Relaxed surfaces of Lu6Ge4O17 (P2/c)

Miller indices refer to the conventional cell with roughly a = 10.9 Å, b = 6.9 Å, c = 10.5 Å, beta = 111.7°. A slab's termination, or an adsorbate's site, needn't be the most stable one. Unless it was free, the lattice is the bulk crystal's, which may come from another functional.

A (021) slab (32 Ge, 48 Lu and 136 O atoms), relaxed in r2SCAN with the first 94 atoms held:
216
Lattice="10.8901 0 0 -3.1454 20.7488 0 0 0 28.9754" pbc="T T F"
O 0.796 3.1 12.091
O 8.723 11.783 12.112
O 0.793 14.747 12.139
Lu 4.729 17.357 12.057
O 9.465 6.356 12.173
O 2.904 10.405 12.249
Ge 0.262 6.759 12.303
Ge 2.123 0.33 12.483
Lu 9.811 1.963 12.533
Lu 6.717 11.065 12.492
Ge 2.198 12.008 12.481
O 3.478 7.791 12.57
O -0.284 19.495 12.646
Ge 3.686 20.692 12.619
O 6.787 6.813 12.733
O 6.248 15.786 12.748
O 0.511 11.776 12.835
Lu -0.945 13.445 12.764
O 3.433 15.753 12.76
O 3.361 4.281 12.901
Lu 4.781 6.016 12.884
Lu -0.908 10.042 12.851
O 0.439 0.305 12.976
O 8.514 0.271 12.987
Lu 4.817 2.612 12.972
O 7.975 9.244 13.002
Ge 7.931 16.114 13.117
O 1.011 17.311 13.089
Lu 8.046 4.992 13.243
O 0.395 8.266 13.165
Lu 4.952 14.094 13.202
Ge 1.674 4.049 13.254
Ge 1.75 15.727 13.252
Ge 3.61 9.298 13.432
O 0.968 5.652 13.486
O 3.079 1.31 13.597
O 6.039 4.275 13.623
O 5.297 9.701 13.562
O 3.076 12.957 13.644
Lu 6.888 19.449 13.678
O -2.22 14.775 13.979
O 8.178 17.625 13.957
O 5.013 18.284 14.043
O 9.348 3.409 14.107
O 6.242 12.495 14.123
O 2.729 20.622 14.101
Lu 0.991 19.215 14.426
Lu 6.754 8.353 14.55
O 1.542 3.41 14.868
O 5.016 6.946 14.875
O 2.732 9.284 14.932
O 1.503 15.073 14.853
O -0.433 9.944 15.018
O -0.925 12.793 14.997
Lu 0.857 8.12 15.297
O 4.668 14.611 15.332
O 4.851 2.545 15.352
O 7.811 5.509 15.379
O 2.448 17.867 15.413
O 9.922 1.167 15.489
Ge 4.134 18.27 15.544
Lu 2.844 1.827 15.732
Ge 9.216 2.771 15.722
Ge 5.995 11.841 15.723
Lu 2.793 13.474 15.774
O 7.35 19.302 15.81
O 6.734 10.257 15.886
Ge -0.187 11.454 15.859
Lu 6.073 4.207 16.004
O -0.439 6.515 16
O 2.376 6.548 15.988
O -0.231 18.324 15.973
Lu 6.11 0.804 16.091
O 7.529 2.538 16.075
O 7.233 15.792 16.141
Lu -2.237 17.527 16.124
O 4.103 0.006 16.243
O 1.497 11.782 16.228
O 4.312 11.816 16.216
Lu 8.69 14.123 16.212
O 8.029 8.073 16.329
Lu 1.079 4.856 16.442
Ge 4.059 6.876 16.357
O 4.267 19.777 16.405
Ge 8.767 6.489 16.493
Ge 5.546 15.56 16.494
Lu 1.028 16.503 16.483
Ge 10.628 0.061 16.672
O 4.84 17.163 16.726
O 1.425 0.463 16.803
O 6.952 12.821 16.837
O 10.094 3.719 16.884
Lu 3.015 10.211 16.918
O -0.979 15.785 16.864
O 3.116 17.26 7.747
Lu 1.009 16.825 8.209
O 1.695 1.161 8.375
O 1.474 12.646 8.378
O -0.258 7.588 8.525
O 2.988 6.362 8.655
O -0.989 10.572 8.752
O 4.975 11.72 8.787
O 4.818 14.645 8.825
Lu 0.812 5.831 8.942
O -0.508 15.641 8.854
Ge 3.803 16.072 8.909
O 6.717 19.918 8.914
O 4.901 0.118 9.031
O 8.19 2.416 9.038
Lu 2.646 11.245 9.222
O 7.317 13.479 9.207
O -0.449 4.09 9.332
O 7.42 17.093 9.26
Lu -0.363 20.508 9.261
Ge 9.052 0.678 9.425
O 4.956 3.639 9.435
O 6.739 8.536 9.355
Ge -0.239 9.12 9.35
Ge 5.771 9.953 9.418
O 2.189 15.566 9.421
Ge 3.813 4.973 9.536
O 7.454 0.063 9.584
Lu 6.025 1.809 9.579
Ge 5.614 13.207 9.585
Lu 2.998 19.117 9.557
O 2.256 4.191 9.687
O 1.489 9.45 9.685
O 4.138 9.495 9.665
Lu 8.495 15.31 9.671
O 0.896 18.283 9.672
O 7.999 5.544 9.844
Lu 1.119 2.462 9.868
Ge 8.774 4.003 9.912
Lu 8.73 11.837 9.902
Lu 0.891 13.934 9.851
O 4.344 17.304 10.01
Ge 7.411 18.651 10.01
O -1.76 19.06 10.278
Lu 3.021 7.836 10.381
O 6.821 10.929 10.413
O 10.191 1.347 10.513
O -1.139 13.585 10.527
O 4.403 6.063 10.783
O 1.18 6.686 10.841
O 2.538 1.033 10.947
Lu 7.966 7.473 10.909
O -1.162 8.925 10.886
O 2.361 12.598 10.859
O 5.446 13.107 11.336
Lu -0.369 17.727 11.414
O 8.52 3.471 11.586
O -1.974 16.221 11.629
O 6.577 18.595 11.59
O 6.076 1.35 11.747
O 3.387 19.211 11.715
O 4.814 5.47 17.228
O 4.358 8.358 17.26
O -1.171 11.348 17.347
O 2.37 3.348 17.39
O 1.167 8.973 17.385
Lu 8.114 9.841 17.561
O 2.298 14.461 17.639
O 8.352 5.787 18.028
O 9.71 0.134 18.134
O 5.384 14.97 18.117
O -1.984 18.643 18.09
Lu -0.222 20.095 18.066
O 6.487 0.756 18.193
O -2.007 13.983 18.449
O 0.699 5.472 18.462
O 0.924 16.639 18.562
Lu 4.724 19.732 18.594
O 9.505 8.508 18.698
Ge 0.333 8.917 18.965
O 3.401 10.264 18.966
O 2.891 1.275 19.132
Ge 2.116 2.816 19.063
Lu 9.771 4.357 19.108
Lu 6.854 13.634 19.125
Lu -0.985 15.731 19.074
O 8.634 2.628 19.289
O 6.848 9.286 19.304
Lu -0.75 12.259 19.305
O 3.607 18.073 19.311
O 6.256 18.118 19.291
Ge 7.077 1.846 19.439
Lu 4.865 5.01 19.396
O 3.436 6.756 19.391
Lu 4.747 8.451 19.419
Ge 2.131 14.362 19.391
O 5.934 3.18 19.54
O 0.449 2.729 19.643
Ge 1.838 6.141 19.55
O 5.555 12.002 19.555
Ge 1.973 17.615 19.557
Ge 7.984 18.448 19.625
O 1.005 19.032 19.621
Lu 8.107 7.06 19.715
O 0.325 10.475 19.716
O 0.428 14.089 19.768
Lu 5.098 16.323 19.753
O 2.7 4.403 19.937
O 5.989 6.701 19.944
Lu 10.078 0.988 20.034
O 1.028 7.65 20.062
Ge 3.942 11.496 20.067
O 8.253 11.927 20.121
O 2.927 12.923 20.15
O 2.77 15.848 20.189
O -2.156 16.996 20.223
O 7.902 0.457 20.32
O -2.887 19.98 20.451
O 9.195 5.658 20.6
O 6.271 14.922 20.598
Lu 6.735 10.743 20.766
O 4.628 10.308 21.229

A (001) slab (16 Ge, 24 Lu and 68 O atoms), relaxed in r2SCAN:
108
Lattice="6.8676 0 0 0 10.8901 0 0 0 35.3203" pbc="T T F"
O 2.342 5.265 7.811
O 5.362 5.772 7.799
Lu 5.23 8.165 8.01
Ge 3.81 5.577 8.663
Lu 0.492 5.305 8.775
O 0.17 7.765 8.867
O 6.089 1.525 8.951
O 4.616 9.756 9.085
O 3.795 7.255 9.24
O 2.155 1.277 9.637
Lu 4.221 0.9 9.802
Ge 0.546 1.843 10.008
O 4.007 4.451 9.969
O 0.63 3.646 10.157
O 1.199 6.19 10.585
Ge 0.602 7.845 10.596
Lu 3.988 8.654 10.928
O 1.798 8.996 11.079
O 4.688 2.354 11.45
O 0.235 1.157 11.641
Ge 4.406 4.047 11.631
O 6.031 8.034 11.559
O 3.965 10.649 11.683
Lu 1.031 4.625 12.09
O 5.728 4.987 12.268
Lu 1.74 10.739 12.482
O 3.046 4.184 12.721
O 3.734 7.321 12.658
Lu 5.15 0.997 13.038
O 1.019 6.571 13.322
Lu 5.7 6.847 13.486
Ge 2.423 7.485 13.798
O 6.733 10.591 13.836
O 2.932 0.982 13.879
O 0.779 3.427 13.938
O 2.222 9.188 14.084
O 4.987 2.727 14.485
Lu 2.818 2.983 14.659
Ge 6.341 3.698 15.059
O 5.845 5.372 15.207
O 3.209 6.784 15.221
O 5.876 8.179 15.215
Ge 6.355 9.856 15.391
Lu 2.791 10.588 15.734
O 4.986 10.831 15.943
O 2.243 4.381 16.319
O 2.904 1.713 16.545
O 0.782 10.092 16.538
O 6.691 3.001 16.62
Ge 2.479 6.069 16.66
Lu 5.748 6.672 16.955
O 1.061 6.937 17.167
Lu 5.119 1.672 17.405
O 3.083 9.281 17.517
O 3.785 6.209 17.803
Lu 1.749 2.927 17.915
O 5.807 8.553 18.153
Lu 1.12 8.817 18.365
O 0.176 1.598 18.7
Ge 4.388 9.42 18.66
O 3.964 2.887 18.775
O 6.086 5.397 18.782
O 4.625 0.218 19.001
O 1.881 4.659 19.378
Lu 4.077 4.902 19.587
Ge 0.512 5.633 19.93
O 0.992 7.311 20.106
O 3.658 8.705 20.099
O 1.022 10.118 20.113
Ge 0.527 0.901 20.262
Lu 4.049 1.616 20.661
O 1.88 1.872 20.835
O 4.645 6.301 21.237
O 6.089 1.172 21.382
O 3.936 3.617 21.442
O 0.135 4.898 21.485
Ge 4.445 8.005 21.523
Lu 1.168 8.642 21.834
O 5.849 8.918 21.998
Lu 1.718 3.602 22.282
O 3.821 0.415 22.6
O 3.133 8.168 22.662
Lu 5.127 4.75 22.838
O 1.139 10.502 23.052
Lu 5.837 10.865 23.23
O 2.903 4.84 23.637
Ge 2.461 0.553 23.689
O 6.633 3.443 23.679
O 0.837 7.455 23.761
O 2.18 2.245 23.87
O 5.07 6.494 24.241
Lu 2.879 6.836 24.393
Ge 6.265 7.644 24.725
O 5.669 9.3 24.736
O 6.238 0.954 25.163
Ge 6.322 2.756 25.313
O 2.861 0.149 25.351
Lu 2.646 3.7 25.519
O 4.713 3.322 25.683
O 3.073 8.235 26.081
O 2.251 5.734 26.235
O 0.778 3.075 26.369
O 6.697 7.724 26.453
Lu 6.376 10.184 26.546
Ge 3.058 9.912 26.658
Lu 1.637 7.324 27.31
O 1.506 9.718 27.521
O 4.526 10.224 27.51

A (101) slab (32 Ge, 48 Lu and 136 O atoms), relaxed in r2SCAN with the first 86 atoms held:
216
Lattice="13.7353 0 0 0 17.7134 0 0 0 27.2772" pbc="T T F"
O 3.963 16.39 11.544
O 10.831 16.39 11.544
Lu 5.128 0.442 11.996
Lu 11.996 0.442 11.996
Lu 4.085 14.274 11.984
Lu 10.952 14.274 11.984
O 1.898 14.591 12.036
O 8.766 14.591 12.036
Lu 5.757 7.341 12.132
Lu 12.624 7.341 12.132
O 5.797 9.578 12.112
O 12.665 9.578 12.112
Lu 1.111 9.934 12.136
Lu 7.978 9.934 12.136
Ge 4.387 10.592 12.052
Ge 11.254 10.592 12.052
Ge 0.523 13.486 12.101
Ge 7.39 13.486 12.101
O 4.97 2.684 12.232
O 11.837 2.684 12.232
Ge 6.345 3.789 12.167
Ge 13.213 3.789 12.167
Ge 2.481 6.683 12.216
Ge 9.349 6.683 12.216
O 1.07 7.697 12.156
O 7.938 7.697 12.156
Lu 2.783 3.001 12.284
Lu 9.651 3.001 12.284
Lu 1.739 16.833 12.272
Lu 8.607 16.833 12.272
O 2.904 0.885 12.724
O 9.772 0.885 12.724
O 2.225 5.092 12.868
O 9.092 5.092 12.868
O 0.979 11.98 12.876
O 7.847 11.98 12.876
O 6.097 14.326 12.921
O 12.964 14.326 12.921
O 3.793 7.422 13.091
O 10.661 7.422 13.091
O 6.715 17.565 13.412
O 13.583 17.565 13.412
O 3.637 10.797 13.639
O 10.504 10.797 13.639
O 6.715 4.029 13.865
O 13.583 4.029 13.865
O 3.793 14.172 14.187
O 10.661 14.172 14.187
O 6.097 7.269 14.356
O 12.964 7.269 14.356
O 0.979 9.614 14.402
O 7.847 9.614 14.402
O 2.225 16.502 14.409
O 9.092 16.502 14.409
O 2.904 2.995 14.553
O 9.772 2.995 14.553
Lu 2.783 0.88 14.993
Lu 9.651 0.88 14.993
O 4.97 1.196 15.045
O 11.837 1.196 15.045
Lu 1.739 4.761 15.005
Lu 8.607 4.761 15.005
Ge 6.345 0.092 15.111
Ge 13.213 0.092 15.111
Lu 1.111 11.66 15.141
Lu 7.978 11.66 15.141
O 1.07 13.897 15.121
O 7.938 13.897 15.121
Lu 5.757 14.253 15.146
Lu 12.624 14.253 15.146
Ge 2.481 14.911 15.061
Ge 9.349 14.911 15.061
O 1.898 7.003 15.241
O 8.766 7.003 15.241
Ge 0.523 8.108 15.176
Ge 7.39 8.108 15.176
Ge 4.387 11.002 15.225
Ge 11.254 11.002 15.225
O 5.797 12.016 15.166
O 12.665 12.016 15.166
Lu 5.128 3.438 15.281
Lu 11.996 3.438 15.281
Lu 4.085 7.32 15.293
Lu 10.952 7.32 15.293
O 3.963 5.204 15.733
O 10.831 5.204 15.733
O 2.959 2.495 7.858
O 6.786 13.028 7.858
O 13.674 12.992 7.869
O 3.409 6.179 8.02
O 10.437 6.174 8.051
O 12.723 16.428 8.411
O 5.884 16.604 8.399
O 8.209 8.093 8.499
O 1.303 8.208 8.479
O 7.94 1.063 8.602
O 5.164 9.867 8.711
O 12.038 9.983 8.727
O 9.862 11.91 8.656
O 3.029 11.953 8.665
O 0.642 1.104 8.769
O 7.699 5.24 8.843
O 0.656 5.383 8.822
Lu 1.572 13.628 8.842
Lu 8.441 13.596 8.835
O 5.606 3.41 8.946
O 12.543 3.472 8.872
Ge 1.963 6.548 8.874
Ge 8.939 6.452 8.893
Lu 1.219 3.064 9.018
Lu 9.734 9.936 9.043
Lu 2.919 9.973 9.036
O 8.688 15.986 8.958
O 1.813 16.057 8.991
Ge 4.113 2.443 9.122
Lu 12.124 12.513 9.144
Lu 5.241 12.579 9.146
Ge 0.374 17.148 9.146
Ge 7.344 17.193 9.09
Lu 7.733 3.047 9.176
Lu 12.141 5.665 9.248
Ge 6.555 8.905 9.213
Ge 13.444 9.057 9.222
Lu 10.866 16.277 9.339
Lu 4.009 16.4 9.335
Lu 4.912 5.484 9.389
Ge 11.351 2.453 9.507
O 10.928 14.249 9.734
O 4.102 14.326 9.722
O 11.342 0.815 9.88
O 4.367 0.913 9.942
O 5.835 7.462 9.906
O 12.759 7.607 9.933
O 9.92 3.281 9.95
O 7.628 10.061 9.971
O 0.787 10.184 9.984
O 3.21 3.604 10.196
O 0.186 13.216 10.423
O 7.061 13.194 10.426
O 2.924 6.547 10.481
O 9.853 6.513 10.509
O 0.075 17.243 10.924
O 7.037 17.383 10.864
O 3.117 9.789 11.157
O 9.981 9.794 11.157
O 0.755 3.015 11.276
O 7.641 2.993 11.319
O 12.547 5.245 11.404
O 4.655 12.159 11.379
O 11.537 12.156 11.387
O 5.706 5.261 11.46
O 12.574 16.333 15.817
O 4.669 9.438 15.89
O 11.523 9.435 15.898
O 5.679 16.349 15.873
O 0.773 0.887 15.958
O 7.623 0.866 16.002
O 3.113 11.8 16.12
O 9.984 11.805 16.12
O 0.169 4.212 16.413
O 6.943 4.351 16.353
O 9.792 15.047 16.796
O 2.986 15.081 16.769
O 0.194 8.4 16.851
O 7.054 8.378 16.854
O 10.077 0.276 17.081
O 3.052 0.6 17.327
O 11.235 2.967 17.335
O 7.655 11.41 17.294
O 0.76 11.533 17.306
O 5.891 13.987 17.344
O 4.475 3.066 17.397
O 12.702 14.132 17.371
O 4.06 7.345 17.543
O 10.969 7.268 17.556
Ge 4.484 1.428 17.77
Lu 10.877 5.194 17.942
Lu 3.999 5.317 17.938
Lu 11.779 16.11 17.888
Lu 5.274 15.929 18.029
Lu 0.866 0.834 18.101
Ge 7.242 4.446 18.131
Lu 12.108 9.015 18.131
Lu 5.256 9.081 18.133
Ge 6.576 12.538 18.056
Ge 13.422 12.689 18.065
Ge 10.981 1.438 18.155
Ge 0.477 4.401 18.187
Lu 9.786 11.621 18.241
Lu 2.866 11.659 18.234
O 12.473 0.47 18.331
Lu 8.087 0.817 18.26
O 8.681 5.537 18.287
O 1.821 5.608 18.319
O 5.676 0.408 18.405
Lu 1.573 7.998 18.442
Lu 8.44 7.966 18.435
Ge 8.83 15.046 18.403
Ge 2.072 15.142 18.384
O 0.832 16.354 18.434
O 7.509 2.777 18.508
O 5.17 11.611 18.55
O 7.524 16.211 18.455
O 9.897 9.641 18.612
O 2.995 9.684 18.621
O 12.032 11.727 18.566
O 1.072 2.818 18.675
O 8.171 13.386 18.799
O 1.342 13.502 18.778
O 12.751 4.99 18.878
O 5.855 5.166 18.866
O 3.57 15.42 19.226
O 10.277 15.415 19.257
O 9.827 1.386 19.42
O 6.806 8.602 19.409
O 13.654 8.566 19.419

A (11-1) slab (16 Ge, 24 Lu and 68 O atoms), relaxed in r2SCAN with the first 40 atoms held:
108
Lattice="12.0451 0 0 -5.7004 11.2028 0 0 0 25.925" pbc="T T F"
Ge 0.153 7.271 11.014
Lu 9.035 0.166 11.186
Lu 6.185 5.795 11.222
O -3.85 9.1 11.257
O -1.425 7.939 11.446
O 3.722 9.247 11.358
O 2.907 0.799 11.542
O 8.332 6.292 11.45
Lu 5.99 9.261 11.5
O 9.775 3.666 11.648
O 2.231 3.974 11.672
Lu -0.045 3.867 11.921
Ge 5.909 0.724 12.293
O 1 7.467 12.523
O 5.473 7.528 12.691
Lu 3.205 7.664 12.74
O 7.598 0.713 12.77
O 5.121 2.203 12.782
O -0.62 10.48 12.838
Lu -2.895 10.212 12.879
Lu 2.895 2.418 13.046
O 0.62 2.15 13.087
O -5.121 10.427 13.143
O 10.147 0.715 13.155
Lu 8.84 4.967 13.185
O 6.572 5.102 13.234
O -1 5.163 13.402
Ge -0.209 0.703 13.632
Lu 0.045 8.763 14.004
O -2.231 8.656 14.253
O 2.271 8.965 14.277
O 2.794 0.628 14.384
Lu 6.056 3.369 14.425
O 1.425 4.691 14.479
O 3.713 6.339 14.475
O 8.323 3.383 14.567
Lu 8.711 1.262 14.739
O 3.85 3.531 14.668
Lu 5.861 6.836 14.703
Ge -0.153 5.359 14.911
O 6.85 8.282 7.32
O 10.943 1.177 7.838
O 6.676 1.437 7.912
Lu 8.768 1.01 7.965
O 4.123 7.663 7.952
O 5.955 5.416 8.102
Ge 5.778 7.153 8.136
Lu -3.982 9.306 8.627
Lu -0.065 4.475 8.743
O 9.857 4.253 8.767
Lu 5.679 3.367 8.855
O 2.027 4.782 8.865
Lu 0.279 10.804 8.914
O -2.81 7.667 9.005
O -1.929 10.542 9.037
O 2.534 10.478 8.988
O 1.418 0.392 9.07
O 3.859 2.184 9.087
Ge -0.213 1.116 9.314
Lu 2.953 8.358 9.478
O 0.775 8.323 9.728
Ge 3.084 0.82 9.764
O 8.967 1.832 9.834
O 0.043 2.751 9.949
O 6.203 7.725 9.884
Ge 8.96 3.596 10.093
O 7.255 3.969 10.259
Ge 2.939 4.885 10.335
O 4.645 4.5 10.424
O -0.101 5.606 10.52
O 5.453 11.18 10.468
O 6.103 0.663 10.579
Ge -2.956 7.628 10.706
O 3.01 6.604 10.831
O -3.01 6.026 15.094
Ge 2.956 5.002 15.219
O 11.642 0.764 15.346
O 0.101 7.024 15.405
O 6.592 1.451 15.457
O 7.401 8.13 15.501
Ge -2.939 7.745 15.59
O 4.79 8.661 15.666
Ge 3.085 9.034 15.832
O 5.842 4.905 16.041
O -0.043 9.879 15.976
O 3.078 10.798 16.091
Ge 2.616 0.608 16.161
O -0.775 4.307 16.197
Lu 9.092 4.272 16.447
Ge 5.913 0.312 16.611
O -3.859 10.446 16.838
O 4.282 1.035 16.855
O 1.929 2.089 16.888
O 9.511 2.152 16.937
O 2.81 4.963 16.92
Lu -0.279 1.826 17.011
O -2.027 7.848 17.06
Lu 6.366 9.263 17.07
Lu 0.065 8.155 17.182
O 2.188 8.377 17.158
Lu 3.982 3.324 17.298
Ge 6.268 5.477 17.789
O 6.09 7.215 17.823
Lu 8.978 0.418 17.96
O 7.922 4.967 17.973
O 5.369 11.193 18.013
O 6.802 0.25 18.087
O 5.195 4.349 18.605

A (110) slab (16 Ge, 24 Lu and 68 O atoms), relaxed in r2SCAN:
108
Lattice="10.5277 0 0 -4.0057 12.2357 0 0 0 26.9437" pbc="T T F"
O 3.401 10.124 7.763
O 7.811 0.979 8.113
Ge 4.215 11.528 8.179
O 0.864 11.995 8.219
O 3.693 4.698 8.279
O 1.067 6.839 8.542
O 0.762 2.102 8.751
O -1.154 4.723 8.783
O 5.759 11.439 8.916
Lu 9.232 2.693 9.109
Lu 2.289 8.464 9.119
Lu 5.882 1.385 9.169
Ge 4.511 5.877 9.224
O 4.231 7.584 9.152
Lu 2.455 3.332 9.45
O 7.187 8.459 9.412
Ge 0.029 5.814 9.465
Ge 0.218 11.19 9.579
O 6.17 5.547 9.682
Lu 5.575 9.421 10.035
O 0.504 9.54 9.954
Lu 0.741 0.485 10.168
O 4.395 2.452 10.202
O -1.215 11.933 10.194
O 7.264 2.575 10.361
O 1.015 4.613 10.399
O 3.379 10.086 10.477
O -0.809 6.752 10.71
Lu 7.56 7.073 10.805
O 1.461 12.118 10.829
O 3.808 5.183 10.889
O 9.777 1.868 11.055
Lu 5.798 3.995 11.171
O 2.038 7.461 11.18
O 1.949 2.084 11.336
O 6.662 10.945 11.382
Ge 2.565 10.924 11.744
O 5.769 8.124 11.791
Lu 3.658 1.006 11.882
Lu 0.12 8.348 11.889
Ge 2.762 6.113 11.992
Lu 0.515 3.434 12.217
O -1.949 8.859 12.174
O 6.993 5.378 12.305
Lu 8.09 1.763 12.396
Ge -2.696 10.38 12.536
O 1.388 10.079 12.693
O 3.605 11.907 12.743
O 6.016 2.557 12.819
O -1.471 11.607 12.925
O 1.796 5.044 12.976
O 9.001 3.59 13.133
O 3.831 6.598 13.305
Ge 4.99 7.911 13.318
Ge 8.054 4.996 13.626
O -1.315 6.309 13.638
O 4.043 9.318 13.81
O 3.988 1.3 14.019
O 0.72 7.863 13.968
O 7.028 10.351 14.125
O 9.439 1 14.201
O 1.128 2.829 14.251
Ge 5.213 2.527 14.408
Lu 4.954 11.145 14.548
O 6.051 7.529 14.639
Lu 2.001 9.473 14.726
O 4.466 4.049 14.77
Ge -0.245 6.795 14.952
Lu 2.397 4.56 15.055
Lu -1.142 11.901 15.062
Ge -0.049 1.983 15.199
O 7.275 4.783 15.153
O 6.382 1.963 15.562
O 0.568 10.823 15.608
O 0.479 5.447 15.763
Lu 7.246 8.912 15.772
O 3.267 11.04 15.889
O 1.056 0.789 16.115
Lu 5.484 5.834 16.139
O -1.292 7.724 16.055
O 3.325 6.156 16.234
O -0.862 2.822 16.467
O 1.502 8.294 16.545
O 5.78 10.333 16.582
O 3.731 0.974 16.75
O -1.879 10.455 16.741
Lu 5.781 0.187 16.776
Lu 7.469 3.486 16.908
O 2.012 3.367 16.99
O 6.874 7.36 17.261
Ge 2.298 1.718 17.364
O 5.857 4.449 17.532
Ge 2.487 7.093 17.479
Lu 0.061 9.576 17.494
Ge -1.995 7.03 17.719
Lu 0.228 4.444 17.825
O -1.715 5.323 17.792
Lu 3.813 10.214 17.834
Lu -3.366 11.523 17.775
O 7.285 1.468 18.028
O 3.67 8.184 18.161
O 1.754 10.805 18.193
O 1.45 6.068 18.402
O 1.652 0.913 18.725
O -1.177 8.21 18.664
Ge 8.829 1.38 18.765
O 5.233 11.929 18.831
O -0.885 2.784 19.18
